Relaxed structures from a DFT study of a free-standing 3.04 nm thick (100) film of Cu (Fm-3m); 17 atomic layers

They can include metastable forms, forms that only their symmetry keeps from distorting, and reference structures, such as a clean host or a free molecule. Many lattices were held, and may come from another functional.

A film (17 Cu atoms), relaxed in PBEsol:
17
Lattice="2.5284 0 0 0 2.5284 0 0 0 43.6" pbc="T T F"
Cu 0 0 7.541
Cu 1.264 1.264 9.268
Cu 0 0 11.062
Cu 1.264 1.264 12.855
Cu 0 0 14.649
Cu 1.264 1.264 16.436
Cu 0 0 18.223
Cu 1.264 1.264 20.01
Cu 0 0 21.8
Cu 1.264 1.264 23.59
Cu 0 0 25.377
Cu 1.264 1.264 27.164
Cu 0 0 28.951
Cu 1.264 1.264 30.745
Cu 0 0 32.538
Cu 1.264 1.264 34.332
Cu 0 0 36.059

A film (17 Cu atoms), relaxed in r2SCAN:
17
Lattice="2.5284 0 0 0 2.5284 0 0 0 43.6" pbc="T T F"
Cu 0 0 7.53
Cu 1.264 1.264 9.268
Cu 0 0 11.067
Cu 1.264 1.264 12.857
Cu 0 0 14.645
Cu 1.264 1.264 16.435
Cu 0 0 18.221
Cu 1.264 1.264 20.011
Cu 0 0 21.8
Cu 1.264 1.264 23.589
Cu 0 0 25.379
Cu 1.264 1.264 27.165
Cu 0 0 28.955
Cu 1.264 1.264 30.743
Cu 0 0 32.533
Cu 1.264 1.264 34.332
Cu 0 0 36.07
